Relaxed surfaces of CaCuN (P42/mmc)

Miller indices refer to the conventional cell with roughly a = 3.7 Å, c = 6.7 Å. A slab's termination, or an adsorbate's site, needn't be the most stable one. Unless it was free, the lattice is the bulk crystal's, which may come from another functional.

A (001) slab (8 Ca, 8 Cu and 8 N atoms), relaxed in r2SCAN:
24
Lattice="5.1858 0 0 0 5.1858 0 0 0 28.5335" pbc="T T F"
Ca 0 0 7.76
Cu 2.593 0 9.11
Cu 0 2.593 9.11
N 4 1.186 9.293
N 1.186 4 9.293
Ca 2.593 2.593 10.738
Ca 0 0 10.997
Cu 2.593 0 12.601
N 1.318 1.318 12.568
Cu 0 2.593 12.601
N 3.868 3.868 12.568
Ca 2.593 2.593 14.224
Ca 0 0 14.31
Cu 2.593 0 15.933
Cu 0 2.593 15.933
N 3.911 1.275 15.966
N 1.275 3.911 15.966
Ca 2.593 2.593 17.537
Ca 0 0 17.796
N 1.407 1.407 19.24
N 3.779 3.779 19.24
Cu 2.593 0 19.423
Cu 0 2.593 19.423
Ca 2.593 2.593 20.773

A (001) slab (4 Ca, 4 Cu and 4 N atoms), relaxed in r2SCAN with the first 6 atoms held:
12
Lattice="3.6669 0 0 0 3.6669 0 0 0 26.8443" pbc="T T F"
Ca 0 0 10.888
N 0 1.833 12.578
Cu 1.833 1.833 12.578
Ca 0 0 14.267
N 1.833 0 15.956
Cu 1.833 1.833 15.956
Ca 0 0 7.578
N 1.833 0 9.121
Cu 1.833 1.833 9.168
Ca 0 0 17.701
N 0 1.833 19.184
Cu 1.833 1.833 19.27

A (101) slab (20 Ca, 20 Cu and 20 N atoms), relaxed in r2SCAN:
60
Lattice="3.6669 0 0 0 15.3753 0 0 0 31.1344" pbc="T T F"
Cu 1.833 15.082 7.966
Ca 0 12.183 8.321
Ca 0 4.469 8.467
Cu 1.833 1.945 8.901
Cu 1.833 9.892 9.027
N 1.833 13.554 8.986
N 1.833 5.828 9.129
N 0 2.106 9.177
N 0 9.943 9.151
Ca 0 7.441 9.713
Ca 0 15.145 10.053
Cu 1.833 12.794 10.693
Cu 1.833 5.055 10.786
Ca 0 10.382 11.506
Ca 0 2.736 11.576
Cu 1.833 7.98 12.232
N 0 8.011 12.252
N 1.833 11.918 12.293
N 0 0.377 12.399
Cu 1.833 0.368 12.416
N 1.833 4.159 12.413
Ca 0 5.669 13.14
Ca 0 13.369 13.154
Cu 1.833 11.032 13.902
Cu 1.833 3.31 14.029
Ca 0 8.627 14.691
Ca 0 0.977 14.817
N 1.833 10.124 15.483
N 0 6.284 15.567
Cu 1.833 6.284 15.567
N 0 13.972 15.567
Cu 1.833 13.972 15.567
N 1.833 2.445 15.651
Ca 0 11.591 16.317
Ca 0 3.941 16.444
Cu 1.833 9.258 17.106
Cu 1.833 1.537 17.233
Ca 0 6.899 17.994
Ca 0 14.575 17.98
N 1.833 8.41 18.721
N 0 12.192 18.736
Cu 1.833 12.2 18.718
N 1.833 0.651 18.841
N 0 4.557 18.882
Cu 1.833 4.588 18.902
Ca 0 2.187 19.628
Ca 0 9.833 19.558
Cu 1.833 7.513 20.349
Cu 1.833 15.15 20.441
Ca 0 12.799 21.081
Ca 0 5.128 21.422
N 0 2.625 21.984
N 1.833 6.741 22.005
N 0 10.462 21.957
Cu 1.833 2.677 22.107
N 1.833 14.39 22.148
Cu 1.833 10.623 22.233
Ca 0 8.099 22.667
Ca 0 0.385 22.813
Cu 1.833 12.862 23.168

A (102) slab (20 Ca, 20 Cu and 20 N atoms), relaxed in r2SCAN:
60
Lattice="7.3338 0 0 0 9.9719 0 0 0 27.4431" pbc="T T F"
N 1.833 0.162 7.976
Ca 0.069 1.344 8.604
Ca 3.598 1.344 8.604
Cu 1.833 3.806 8.798
Cu 5.5 3.785 8.782
Ca 0.001 6.206 8.764
Ca 3.665 6.206 8.764
N 3.668 3.819 8.883
N 7.333 3.819 8.883
Cu 1.833 8.653 8.87
Cu 5.5 8.945 9.196
N 5.5 7.218 9.904
N 1.833 7.166 9.987
Cu 5.5 0.807 10.905
Cu 1.833 0.897 11.09
N 3.673 0.981 11.211
N 7.328 0.981 11.211
Cu 5.5 5.948 11.247
Ca 0.045 8.409 11.244
Ca 3.622 8.409 11.244
Ca 3.676 3.446 11.268
Ca 7.325 3.446 11.268
Cu 1.833 5.877 11.266
N 1.833 4.579 12.546
N 5.5 4.617 12.506
Ca 3.67 0.744 13.666
Ca 7.33 0.744 13.666
Cu 1.833 3.197 13.719
Cu 5.5 3.263 13.724
N 0 8.216 13.722
Cu 1.833 8.224 13.737
N 3.667 8.216 13.722
Cu 5.5 8.208 13.706
Ca 0.003 5.715 13.777
Ca 3.664 5.715 13.777
N 1.833 1.843 14.937
N 5.5 1.881 14.897
Cu 1.833 0.512 16.196
Cu 5.5 0.583 16.177
Ca 0.009 3.014 16.175
Ca 3.658 3.014 16.175
N 0.006 5.479 16.232
N 3.661 5.479 16.232
Ca 3.712 8.022 16.199
Ca 7.289 8.022 16.199
Cu 5.5 5.563 16.353
Cu 1.833 5.653 16.538
N 1.833 9.214 17.539
N 5.5 9.266 17.456
Cu 1.833 7.486 18.247
N 0.001 2.641 18.56
N 3.666 2.641 18.56
Cu 5.5 2.654 18.645
Cu 5.5 7.779 18.573
Ca 3.668 0.254 18.68
Ca 7.332 0.254 18.68
Cu 1.833 2.674 18.661
Ca 3.736 5.116 18.839
Ca 7.265 5.116 18.839
N 5.5 6.298 19.468

A (100) slab (16 Ca, 16 Cu and 16 N atoms), relaxed in r2SCAN:
48
Lattice="3.6669 0 0 0 13.5135 0 0 0 29.6876" pbc="T T F"
Ca 0.007 5.05 7.642
N 1.84 6.601 7.565
Ca 0.007 8.214 7.58
Cu 1.84 10.016 9.123
Cu 1.84 3.143 9.227
N 0.007 9.872 9.271
Cu 1.84 0.748 9.426
N 0.007 3.403 9.405
Cu 1.84 6.672 9.412
Ca 0.007 11.802 10.856
N 1.84 13.425 11.047
Ca 0.007 5.069 11.228
N 1.84 6.718 11.249
Ca 0.007 8.428 11.17
Ca 0.007 1.737 11.287
Cu 1.84 0.02 12.894
N 0.007 10.205 12.885
Cu 1.84 10.226 12.904
N 0.007 3.424 13.074
Cu 1.84 3.451 13.085
Cu 1.84 6.733 13.071
N 1.84 0.05 14.728
Ca 0.007 11.876 14.702
Ca 0.007 8.494 14.763
Ca 0.007 1.737 14.872
Ca 0.007 5.119 14.933
N 1.84 6.807 14.907
Cu 1.84 10.207 16.55
N 0.007 10.181 16.561
Cu 1.84 13.49 16.564
N 0.007 3.448 16.75
Cu 1.84 3.469 16.731
Cu 1.84 6.777 16.741
Ca 0.007 8.494 18.348
Ca 0.007 11.825 18.407
N 1.84 13.475 18.386
Ca 0.007 1.672 18.465
N 1.84 6.668 18.588
Ca 0.007 5.045 18.779
Cu 1.84 7.505 20.209
N 0.007 10.16 20.23
Cu 1.84 13.429 20.223
N 0.007 3.116 20.364
Cu 1.84 9.9 20.408
Cu 1.84 3.259 20.512
Ca 0.007 11.807 21.993
Ca 0.007 1.457 22.055
N 1.84 13.358 22.07

A (103) slab (24 Ca, 24 Cu and 24 N atoms), relaxed in r2SCAN with the first 28 atoms held:
72
Lattice="7.3338 0 0 0 12.91 0 0 0 27.0147" pbc="T T F"
Ca 0 9.313 11.348
Ca 3.667 9.313 11.348
Cu 1.833 11.759 11.828
Cu 5.5 11.759 11.828
Ca 0 1.296 12.308
Ca 3.667 1.296 12.308
N 0 3.742 12.788
Cu 1.833 3.742 12.788
N 3.667 3.742 12.788
Cu 5.5 3.742 12.788
N 1.833 10.197 12.788
N 5.5 10.197 12.788
Ca 0 6.188 13.267
Ca 3.667 6.188 13.267
Cu 1.833 8.635 13.747
Cu 5.5 8.635 13.747
Ca 0 11.081 14.227
Ca 3.667 11.081 14.227
N 0 0.618 14.707
Cu 1.833 0.618 14.707
N 3.667 0.618 14.707
Cu 5.5 0.618 14.707
N 1.833 7.073 14.707
N 5.5 7.073 14.707
Ca 0 3.064 15.187
Ca 3.667 3.064 15.187
Cu 1.833 5.51 15.666
Cu 5.5 5.51 15.666
Ca 0.132 3.256 7.595
Cu 5.543 5.293 8.182
Ca 3.743 7.686 8.511
Ca 7.3 7.658 8.552
Cu 1.845 9.995 8.842
Cu 5.509 10.045 8.861
N 5.647 3.605 8.978
N 1.657 3.545 9.137
N 0.008 10.004 9.05
N 3.678 10.03 9.052
Ca 3.672 12.437 9.444
Ca 0.009 12.368 9.502
Cu 1.753 1.904 9.832
Cu 5.584 1.967 9.787
Ca 3.605 4.315 10.188
Ca 0.009 4.465 10.477
N 1.862 0.34 10.81
N 5.494 0.383 10.789
Cu 5.491 6.84 10.784
Cu 1.838 6.891 10.812
N 3.657 6.861 10.755
N 0.004 6.927 10.85
Ca 3.667 7.906 16.101
Ca 0 7.991 16.25
N 0 10.475 16.525
N 1.845 3.995 16.672
N 5.489 3.995 16.671
N 3.667 10.285 16.73
Cu 1.802 10.359 16.686
Cu 5.531 10.359 16.686
Ca 3.667 12.702 16.973
Ca 0 12.837 17.464
Cu 1.879 2.391 17.571
Cu 5.454 2.39 17.571
Ca 0 4.669 18.097
Ca 3.667 4.825 18.07
N 2.018 0.838 18.437
N 5.316 0.838 18.437
N 0 6.926 18.373
N 3.667 7.211 18.432
Cu 1.797 7.145 18.53
Cu 5.536 7.145 18.53
Ca 3.666 9.444 18.914
Cu 3.667 1.286 19.093
